Relaxed structures: R-3m Bi(01-12) on P2/c NiWO4(010)

2 cells of Bi(01-12) on 1 of NiWO4(010), with [01-1-1] along [001]; the film is strained by +2.1% and +0.7% in the plane and −0.4% along its normal. The learned potential PET-MAD placed the film on the substrate, for up to three pairs of terminations. DFT then relaxed up to 6 Å on each side of the interface, with the rest of the substrate held and the rest of the film rigid, and the same atoms of each slab alone.

The interface (Bi16Ni16O64W16), relaxed in r2SCAN+rVV10:
112
Lattice="4.89 0 0 -0.0401 9.1138 0 0 0 48" pbc="T T F"
O 4.546 1.177 7.083
O 2.77 3.378 7.08
O 4.526 5.735 7.081
O 2.751 7.935 7.08
Ni 1.202 4.556 7.585
Ni 1.182 9.112 7.585
W 3.656 2.277 8.162
W 3.636 6.834 8.162
O 2.158 1.258 8.685
O 0.262 3.3 8.686
O 2.138 5.814 8.686
O 0.242 7.858 8.687
O 4.588 1.259 9.87
O 2.721 3.3 9.865
O 4.567 5.817 9.87
O 2.701 7.857 9.867
W 1.211 2.278 10.336
W 1.191 6.835 10.336
Ni 3.646 4.554 11.184
Ni 3.626 9.111 11.184
O 1.974 1.113 11.452
O 0.451 3.445 11.452
O 1.954 5.67 11.451
O 0.43 8.002 11.453
O 4.423 1.094 12.868
O 2.892 3.463 12.868
O 4.403 5.651 12.868
O 2.871 8.02 12.868
Ni 1.222 0 13.07
Ni 1.202 4.557 13.07
W 3.657 2.278 13.993
W 3.637 6.835 13.993
O 2.094 1.265 14.395
O 0.332 3.292 14.395
O 2.073 5.822 14.395
O 0.311 7.849 14.395
O 4.538 1.265 15.616
O 2.776 3.292 15.616
O 4.518 5.822 15.616
O 2.756 7.849 15.616
W 1.212 2.278 16.017
W 1.192 6.835 16.017
Ni 3.667 0 16.94
Ni 3.647 4.557 16.94
O 1.978 1.094 17.142
O 0.447 3.463 17.142
O 1.958 5.651 17.142
O 0.427 8.02 17.142
O 4.423 1.094 18.502
O 2.892 3.463 18.502
O 4.403 5.651 18.502
O 2.871 8.02 18.502
Ni 1.222 0 18.704
Ni 1.202 4.557 18.704
W 3.657 2.278 19.626
W 3.637 6.835 19.626
O 2.094 1.265 20.028
O 0.332 3.292 20.028
O 2.073 5.822 20.028
O 0.311 7.849 20.028
O 4.538 1.265 21.249
O 2.776 3.292 21.249
O 4.518 5.822 21.249
O 2.756 7.849 21.249
W 1.212 2.278 21.651
W 1.192 6.835 21.651
Ni 3.667 0 22.573
Ni 3.647 4.557 22.573
O 1.978 1.094 22.776
O 0.447 3.463 22.776
O 1.958 5.651 22.776
O 0.427 8.02 22.776
O 4.422 1.097 24.155
O 2.896 3.459 24.157
O 4.402 5.654 24.155
O 2.877 8.016 24.157
Ni 1.224 0 24.362
Ni 1.204 4.556 24.362
W 3.661 2.279 25.281
W 3.641 6.835 25.281
O 2.106 1.272 25.697
O 0.326 3.282 25.696
O 2.086 5.829 25.697
O 0.306 7.839 25.696
O 4.567 1.235 26.915
O 2.758 3.318 26.918
O 4.547 5.792 26.915
O 2.738 7.874 26.918
W 1.219 2.274 27.36
W 1.199 6.831 27.36
Ni 3.676 0.001 28.159
Ni 3.656 4.558 28.159
O 2.096 1.158 28.454
O 0.338 3.39 28.453
O 2.076 5.715 28.454
O 0.318 7.947 28.453
Bi 0.179 1.098 31.086
Bi 2.178 3.399 31.144
Bi 0.159 5.655 31.086
Bi 2.158 7.956 31.144
Bi 4.649 1.114 34.114
Bi 4.629 5.67 34.114
Bi 2.59 3.379 34.166
Bi 2.569 7.936 34.166
Bi 0.075 1.105 37.591
Bi 2.121 3.395 37.597
Bi 0.055 5.662 37.591
Bi 2.101 7.952 37.597
Bi 4.61 1.118 40.636
Bi 4.59 5.675 40.636
Bi 2.581 3.385 40.657
Bi 2.561 7.942 40.657

The strained slab of R-3m Bi(01-12) alone (Bi16), relaxed in r2SCAN+rVV10:
16
Lattice="4.89 0 0 -0.0401 9.1138 0 0 0 23.04" pbc="T T F"
Bi 0.103 1.09 6.761
Bi 2.106 3.378 6.812
Bi 0.083 5.646 6.762
Bi 2.086 7.934 6.812
Bi 4.574 1.098 9.804
Bi 2.514 3.367 9.843
Bi 4.554 5.654 9.804
Bi 2.494 7.924 9.843
Bi 4.766 1.105 13.25
Bi 4.746 5.662 13.25
Bi 1.922 3.395 13.256
Bi 1.902 7.952 13.256
Bi 4.411 1.118 16.295
Bi 2.383 3.384 16.316
Bi 4.391 5.675 16.295
Bi 2.363 7.941 16.316
